Relaxed structures from a DFT study of Al(CH3)2Cp adsorbed on Al/Sc-terminated Al3Sc(111)

They can include metastable forms and reference structures, such as a clean host or a free molecule. Learned potentials proposed many of the starting structures, and made any amorphous part.

A slab (Al49C7H11Sc16), relaxed in rev-vdW-DF2 with the first 32 atoms held:
83
Lattice="11.5808 0 0 -5.7904 10.0292 0 0 0 25" pbc="T T F"
Sc 0 0 6
Al 2.895 0 6
Sc 5.79 0 6
Al 8.686 0 6
Al -1.448 2.507 6
Al 1.448 2.507 6
Al 4.343 2.507 6
Al 7.238 2.507 6
Sc -2.895 5.015 6
Al 0 5.015 6
Sc 2.895 5.015 6
Al 5.79 5.015 6
Al -4.343 7.522 6
Al -1.448 7.522 6
Al 1.448 7.522 6
Al 4.343 7.522 6
Al 1.448 0.836 8.364
Al 4.343 0.836 8.364
Al 7.238 0.836 8.364
Al 10.133 0.836 8.364
Sc 0 3.343 8.364
Al 2.895 3.343 8.364
Sc 5.79 3.343 8.364
Al 8.686 3.343 8.364
Al -1.448 5.85 8.364
Al 1.448 5.85 8.364
Al 4.343 5.85 8.364
Al 7.238 5.85 8.364
Sc -2.895 8.358 8.364
Al 0 8.358 8.364
Sc 2.895 8.358 8.364
Al 5.79 8.358 8.364
Al -0.015 1.705 10.748
Sc 2.886 1.672 10.691
Sc -0.005 6.679 10.704
Sc 5.796 6.702 10.698
Al 5.785 1.681 10.777
Sc 8.663 1.677 10.758
Al -1.42 4.16 10.772
Al 1.43 4.174 10.798
Al 4.358 4.182 10.795
Al 7.207 4.186 10.752
Al -2.888 6.738 10.765
Al 2.895 6.701 10.803
Al -4.318 9.183 10.752
Al -1.449 9.188 10.788
Al 1.446 9.179 10.784
Al 4.313 9.176 10.757
Sc 0.011 0.009 13.046
Sc -2.881 5.037 13.039
Al 4.351 2.538 13.095
Al 2.95 9.947 13.129
Al -2.914 10.007 13.14
Al 1.414 2.522 13.175
Al -0.011 5.004 13.25
Sc 2.916 5.009 13.229
Al 5.832 5.037 13.2
Al -1.458 7.527 13.241
Al 1.467 7.538 13.183
Al 4.369 7.543 13.221
Sc 5.801 0.03 13.254
Al -1.432 2.545 13.257
Al 7.2 2.616 13.252
Al -4.315 7.553 13.256
H 2.983 5.932 15.315
Al 3.105 3.075 15.477
H 8.034 1.548 15.594
H 0.62 9.404 15.575
C 6.088 0.41 15.746
C 6.951 1.571 15.734
C 3.111 5.037 15.966
H 1.642 1.002 16.212
C 4.851 0.793 16.261
H 0.72 2.514 16.331
C 6.227 2.648 16.266
H 4.004 0.135 16.446
H 6.617 3.65 16.442
C 1.715 2.066 16.488
H 4.051 5.242 16.503
C 4.903 2.206 16.559
H 2.278 5.117 16.686
H 4.319 2.655 17.372
H 1.931 2.113 17.572

A slab (Al49C7H11Sc16), relaxed in rev-vdW-DF2 with the first 32 atoms held:
83
Lattice="11.5808 0 0 -5.7904 10.0292 0 0 0 25" pbc="T T F"
Sc 0 0 6
Al 2.895 0 6
Sc 5.79 0 6
Al 8.686 0 6
Al -1.448 2.507 6
Al 1.448 2.507 6
Al 4.343 2.507 6
Al 7.238 2.507 6
Sc -2.895 5.015 6
Al 0 5.015 6
Sc 2.895 5.015 6
Al 5.79 5.015 6
Al -4.343 7.522 6
Al -1.448 7.522 6
Al 1.448 7.522 6
Al 4.343 7.522 6
Al 1.448 0.836 8.364
Al 4.343 0.836 8.364
Al 7.238 0.836 8.364
Al 10.133 0.836 8.364
Sc 0 3.343 8.364
Al 2.895 3.343 8.364
Sc 5.79 3.343 8.364
Al 8.686 3.343 8.364
Al -1.448 5.85 8.364
Al 1.448 5.85 8.364
Al 4.343 5.85 8.364
Al 7.238 5.85 8.364
Sc -2.895 8.358 8.364
Al 0 8.358 8.364
Sc 2.895 8.358 8.364
Al 5.79 8.358 8.364
Sc 2.891 1.665 10.704
Sc 8.693 1.688 10.697
Al -2.909 6.72 10.748
Sc -0.008 6.688 10.691
Al 0.008 1.725 10.764
Al 5.791 1.687 10.802
Al -1.422 4.169 10.752
Al 1.447 4.174 10.788
Al 4.342 4.165 10.783
Al 7.21 4.162 10.756
Al 2.891 6.696 10.776
Sc 5.768 6.692 10.762
Al -4.315 9.175 10.771
Al -1.465 9.189 10.797
Al 1.464 9.197 10.794
Al 4.313 9.202 10.751
Sc 0.016 0.024 13.037
Sc -2.882 5.025 13.046
Al 5.85 4.929 13.124
Al -0.015 4.995 13.143
Al 1.458 7.551 13.092
Al 8.73 0.024 13.197
Al 1.44 2.514 13.243
Al 4.364 2.523 13.183
Al 7.268 2.528 13.219
Al -1.48 7.538 13.176
Sc 0.023 10.025 13.226
Al -1.417 2.54 13.255
Sc 2.91 5.045 13.251
Al -4.325 7.561 13.255
Al 4.307 7.631 13.266
Al -2.904 10.021 13.25
H 5.891 0.923 15.31
Al 0.226 8.097 15.469
H 3.549 4.408 15.566
H 5.178 6.575 15.56
C 3.231 5.445 15.733
C 4.095 6.604 15.694
C 6.011 0.028 15.963
H -1.204 6.01 16.225
C 3.38 7.688 16.236
C 2.003 5.835 16.267
H -2.131 7.515 16.368
H 3.775 8.689 16.401
H 6.947 0.234 16.509
H 1.157 5.181 16.468
C -1.131 7.072 16.507
C 2.064 7.248 16.555
H 5.171 0.107 16.675
H 1.477 7.718 17.352
H -0.897 7.116 17.586

A slab (Al49C7H11Sc16), relaxed in rev-vdW-DF2 with the first 32 atoms held:
83
Lattice="11.5808 0 0 -5.7904 10.0292 0 0 0 25" pbc="T T F"
Sc 0 0 6
Al 2.895 0 6
Sc 5.79 0 6
Al 8.686 0 6
Al -1.448 2.507 6
Al 1.448 2.507 6
Al 4.343 2.507 6
Al 7.238 2.507 6
Sc -2.895 5.015 6
Al 0 5.015 6
Sc 2.895 5.015 6
Al 5.79 5.015 6
Al -4.343 7.522 6
Al -1.448 7.522 6
Al 1.448 7.522 6
Al 4.343 7.522 6
Al 1.448 0.836 8.364
Al 4.343 0.836 8.364
Al 7.238 0.836 8.364
Al 10.133 0.836 8.364
Sc 0 3.343 8.364
Al 2.895 3.343 8.364
Sc 5.79 3.343 8.364
Al 8.686 3.343 8.364
Al -1.448 5.85 8.364
Al 1.448 5.85 8.364
Al 4.343 5.85 8.364
Al 7.238 5.85 8.364
Sc -2.895 8.358 8.364
Al 0 8.358 8.364
Sc 2.895 8.358 8.364
Al 5.79 8.358 8.364
Sc 2.889 1.664 10.734
Sc 8.68 1.681 10.707
Al -2.906 6.711 10.738
Sc 0.001 6.69 10.706
Sc 5.786 6.691 10.731
Al -0.004 1.684 10.781
Al 5.784 1.682 10.787
Al -1.415 4.164 10.755
Al 1.417 4.168 10.757
Al 4.368 4.161 10.767
Al 7.197 4.161 10.764
Al 2.888 6.727 10.764
Al -4.339 9.182 10.771
Al -1.47 9.178 10.788
Al 1.467 9.188 10.793
Al 4.322 9.195 10.788
Sc -2.889 5.008 13.033
Sc 2.893 5.026 13.051
Al -1.438 7.483 13.136
Sc 5.777 0.003 13.202
Al -1.439 2.542 13.211
Al 1.423 2.583 13.154
Al 4.356 2.556 13.226
Al 7.232 2.551 13.205
Al -0.001 4.993 13.229
Al -4.278 7.506 13.197
Al 1.476 7.534 13.243
Al 4.282 7.522 13.161
Sc -5.758 10.026 13.231
Al -2.878 9.987 13.17
Al 2.898 10.005 13.196
Al 5.795 5 13.278
H 6.4 0.741 15.253
H 11.069 0.631 15.538
Al -1.439 8.774 15.51
C 0.365 0 15.742
C 5.695 0.196 15.923
H 5.254 7.975 15.948
C 1.653 0.476 16.008
H 1.963 1.521 16.008
C 6.13 8.618 16.006
H 5.157 1.007 16.444
H -1.688 6.285 16.365
H 0.002 6.824 16.39
C -4.194 8.241 16.474
C -3.327 9.394 16.46
C -1.036 7.145 16.582
H 0.574 9.733 16.651
H -3.914 7.245 16.811
H -2.608 9.568 17.275
H -1.12 7.367 17.662

A slab (Al49C7H11Sc16), relaxed in rev-vdW-DF2 with the first 32 atoms held:
83
Lattice="11.5808 0 0 -5.7904 10.0292 0 0 0 25" pbc="T T F"
Sc 0 0 6
Al 2.895 0 6
Sc 5.79 0 6
Al 8.686 0 6
Al -1.448 2.507 6
Al 1.448 2.507 6
Al 4.343 2.507 6
Al 7.238 2.507 6
Sc -2.895 5.015 6
Al 0 5.015 6
Sc 2.895 5.015 6
Al 5.79 5.015 6
Al -4.343 7.522 6
Al -1.448 7.522 6
Al 1.448 7.522 6
Al 4.343 7.522 6
Al 1.448 0.836 8.364
Al 4.343 0.836 8.364
Al 7.238 0.836 8.364
Al 10.133 0.836 8.364
Sc 0 3.343 8.364
Al 2.895 3.343 8.364
Sc 5.79 3.343 8.364
Al 8.686 3.343 8.364
Al -1.448 5.85 8.364
Al 1.448 5.85 8.364
Al 4.343 5.85 8.364
Al 7.238 5.85 8.364
Sc -2.895 8.358 8.364
Al 0 8.358 8.364
Sc 2.895 8.358 8.364
Al 5.79 8.358 8.364
Sc 2.892 1.674 10.733
Sc 8.69 1.673 10.712
Al 7.209 4.175 10.742
Sc -0.011 6.692 10.695
Sc 5.788 6.699 10.707
Al -0.005 1.697 10.75
Al 5.794 1.7 10.79
Al -1.421 4.162 10.753
Al 1.44 4.18 10.796
Al 4.353 4.19 10.785
Al -2.9 6.734 10.758
Al 2.888 6.707 10.811
Al -4.317 9.182 10.76
Al -1.465 9.186 10.784
Al 1.456 9.189 10.792
Al 4.295 9.17 10.771
Sc -2.896 5.015 13.033
Sc 5.777 10.017 13.037
Al 4.378 2.509 13.115
Sc 5.775 0.01 13.209
Al -1.408 2.517 13.229
Al 1.408 2.457 13.223
Al 7.269 2.524 13.172
Al -0.039 5.01 13.16
Al 5.819 4.994 13.164
Al -4.333 7.528 13.249
Al -1.491 7.511 13.205
Al 1.47 7.531 13.183
Al 4.331 7.54 13.24
Al -2.94 9.972 13.219
Al 2.899 9.996 13.239
Sc 2.903 4.987 13.275
H -0.091 9.111 15.272
Al 5.706 1.948 15.49
H 2.404 5.628 15.64
H 0.856 3.4 15.692
C 1.935 3.419 15.841
C 2.762 4.604 15.812
C -0.134 10.006 15.936
H 8.183 2.426 16.183
H 7.263 3.945 16.238
C 2.702 2.367 16.339
C 4.024 4.265 16.297
C 7.204 2.864 16.441
H 2.348 1.354 16.526
H 4.854 4.952 16.457
H -1.055 9.842 16.522
C 4.032 2.851 16.596
H 0.731 9.874 16.609
H 4.613 2.459 17.441
H 7.066 2.736 17.531
